Relaxed structures: P63/mmc Re(10-11) on P63mc ZnO(11-20)

4 cells of Re(10-11) on 2 of ZnO(11-20), with [1-210] along [1-100]; the film is strained by +3.1% and +1.8% in the plane and −1.7% along its normal. The learned potential PET-MAD placed the film on the substrate, for up to three pairs of terminations. DFT then relaxed up to 6 Å on each side of the interface, with the rest of the substrate held and the rest of the film rigid, and the same atoms of each slab alone.

The interface (O56Re48Zn56), relaxed in r2SCAN+rVV10:
160
Lattice="0 5.5981 0 -10.4037 0 0 0 0 48" pbc="T T F"
O -7.161 0.98 7.389
O -1.96 0.98 7.389
O -9.762 4.628 7.391
O -4.56 4.628 7.391
Zn -5.339 0.711 7.634
Zn -0.137 0.711 7.634
Zn -7.939 4.895 7.637
Zn -2.737 4.895 7.637
O -9.773 1.843 9.01
O -4.571 1.843 9.01
Zn -7.803 1.911 8.959
Zn -2.601 1.911 8.959
Zn -5.202 3.692 8.958
Zn 0 3.692 8.958
O -7.171 3.761 9.009
O -1.97 3.761 9.009
O -7.186 0.95 10.607
Zn -5.211 0.916 10.64
O -1.984 0.95 10.607
Zn -0.009 0.916 10.64
O -9.786 4.651 10.607
Zn -7.811 4.683 10.642
O -4.584 4.651 10.607
Zn -2.61 4.683 10.642
O -9.776 1.866 12.229
Zn -7.801 1.866 12.229
O -4.574 1.866 12.229
Zn -2.599 1.866 12.229
Zn -10.402 3.732 12.229
O -7.175 3.732 12.229
Zn -5.2 3.732 12.229
O -1.974 3.732 12.229
Zn -10.402 0.933 13.845
O -7.175 0.933 13.845
Zn -5.2 0.933 13.845
O -1.974 0.933 13.845
O -9.776 4.665 13.845
Zn -7.801 4.665 13.845
O -4.574 4.665 13.845
Zn -2.599 4.665 13.845
O -9.776 1.866 15.461
Zn -7.801 1.866 15.461
O -4.574 1.866 15.461
Zn -2.599 1.866 15.461
Zn -10.402 3.732 15.461
O -7.175 3.732 15.461
Zn -5.2 3.732 15.461
O -1.974 3.732 15.461
Zn -10.402 0.933 17.078
O -7.175 0.933 17.078
Zn -5.2 0.933 17.078
O -1.974 0.933 17.078
O -9.776 4.665 17.078
Zn -7.801 4.665 17.078
O -4.574 4.665 17.078
Zn -2.599 4.665 17.078
O -9.776 1.866 18.694
Zn -7.801 1.866 18.694
O -4.574 1.866 18.694
Zn -2.599 1.866 18.694
Zn -10.402 3.732 18.694
O -7.175 3.732 18.694
Zn -5.2 3.732 18.694
O -1.974 3.732 18.694
Zn -10.402 0.933 20.309
O -7.175 0.933 20.309
Zn -5.2 0.933 20.309
O -1.974 0.933 20.309
O -9.776 4.665 20.309
Zn -7.801 4.665 20.309
O -4.574 4.665 20.309
Zn -2.599 4.665 20.309
O -9.776 1.866 21.925
Zn -7.801 1.866 21.925
O -4.574 1.866 21.925
Zn -2.599 1.866 21.925
Zn -10.402 3.732 21.925
O -7.175 3.732 21.925
Zn -5.2 3.732 21.925
O -1.974 3.732 21.925
O -7.153 0.909 23.507
O -1.978 0.916 23.523
Zn -0.006 0.9 23.5
O -9.77 4.647 23.539
O -4.579 4.683 23.545
Zn -2.608 4.651 23.547
Zn -5.186 0.957 23.563
Zn -7.791 4.651 23.55
O -9.754 1.831 25.093
Zn -7.784 1.822 25.122
Zn -2.587 1.868 25.12
Zn 0 3.677 25.119
O -4.555 1.944 25.176
O -7.193 3.687 25.158
O -1.973 3.726 25.175
Zn -5.232 3.804 25.18
O -7.073 0.783 26.625
Zn -10.332 0.839 26.665
O -1.907 0.858 26.661
O -9.778 4.581 26.748
Zn -5.11 1.096 26.823
Zn -7.811 4.526 26.829
Zn -2.665 4.618 26.789
O -4.607 4.78 26.759
O -9.568 1.907 28.121
Zn -7.468 1.506 28.35
O -7.06 3.47 28.336
Zn -2.208 1.565 28.396
O -2.12 3.673 28.432
Zn -0.05 3.752 28.38
Zn -5.444 4.544 28.544
O -4.323 1.727 28.63
Re -9.51 1.691 30.084
Re -3.892 3.16 30.141
Re -4.009 0.364 30.179
Re -9.067 4.704 30.329
Re -1.723 4.601 30.373
Re -6.899 3.199 30.488
Re -6.874 0.415 30.616
Re -1.549 1.651 30.826
Re -5.195 1.781 32.142
Re -5.23 4.529 32.094
Re -10.381 3.215 32.213
Re -10.367 0.292 32.287
Re -8.086 1.763 32.507
Re -2.848 3.213 32.522
Re -2.92 0.363 32.6
Re -7.985 4.536 32.612
Re -6.351 0.375 34.26
Re -1.188 1.778 34.264
Re -6.369 3.138 34.259
Re -1.178 4.569 34.303
Re -9.195 3.158 34.631
Re -3.999 4.556 34.621
Re -9.158 0.377 34.67
Re -3.954 1.774 34.656
Re -2.343 0.363 36.335
Re -7.545 1.762 36.335
Re -2.343 3.162 36.335
Re -7.545 4.561 36.335
Re -5.209 0.364 36.672
Re -0.007 1.764 36.672
Re -5.209 3.163 36.672
Re -0.007 4.563 36.672
Re -8.72 0.364 38.402
Re -3.518 1.764 38.402
Re -8.72 3.163 38.402
Re -3.518 4.563 38.402
Re -1.078 0.366 38.826
Re -6.28 1.766 38.826
Re -1.078 3.165 38.826
Re -6.28 4.565 38.826
Re -4.656 0.365 40.409
Re -9.858 1.765 40.409
Re -4.656 3.164 40.409
Re -9.858 4.564 40.409
Re -7.618 0.363 40.658
Re -2.417 1.762 40.658
Re -7.618 3.162 40.658
Re -2.417 4.561 40.658

The strained slab of P63/mmc Re(10-11) alone (Re48), relaxed in r2SCAN+rVV10:
48
Lattice="0 5.5981 0 -10.4037 0 0 0 0 24" pbc="T T F"
Re -3.746 0.419 6.804
Re -9.398 1.744 6.772
Re -4.195 3.234 6.773
Re -8.948 4.563 6.804
Re -6.945 0.461 7.089
Re -1.562 1.857 7.051
Re -6.765 3.124 7.051
Re -1.744 4.519 7.088
Re -0.019 0.318 8.717
Re -5.223 4.662 8.716
Re -5.195 1.788 8.79
Re -10.397 3.193 8.79
Re -2.847 0.409 9.109
Re -8.057 1.777 9.051
Re -2.856 3.203 9.051
Re -8.05 4.571 9.109
Re -6.365 0.396 10.837
Re -1.15 1.796 10.814
Re -6.352 3.185 10.814
Re -1.164 4.584 10.838
Re -9.207 0.39 11.166
Re -3.984 1.787 11.198
Re -9.186 3.193 11.198
Re -4.006 4.59 11.165
Re -2.34 0.39 12.881
Re -7.542 1.79 12.881
Re -2.34 3.189 12.881
Re -7.542 4.589 12.881
Re -5.205 0.392 13.218
Re -0.003 1.791 13.218
Re -5.205 3.191 13.218
Re -0.003 4.59 13.218
Re -8.716 0.391 14.948
Re -3.514 1.791 14.948
Re -8.716 3.19 14.948
Re -3.514 4.59 14.948
Re -1.075 0.393 15.372
Re -6.276 1.793 15.372
Re -1.075 3.192 15.372
Re -6.276 4.592 15.372
Re -4.653 0.393 16.955
Re -9.854 1.792 16.955
Re -4.653 3.192 16.955
Re -9.854 4.591 16.955
Re -7.615 0.39 17.204
Re -2.413 1.789 17.204
Re -7.615 3.189 17.204
Re -2.413 4.588 17.204
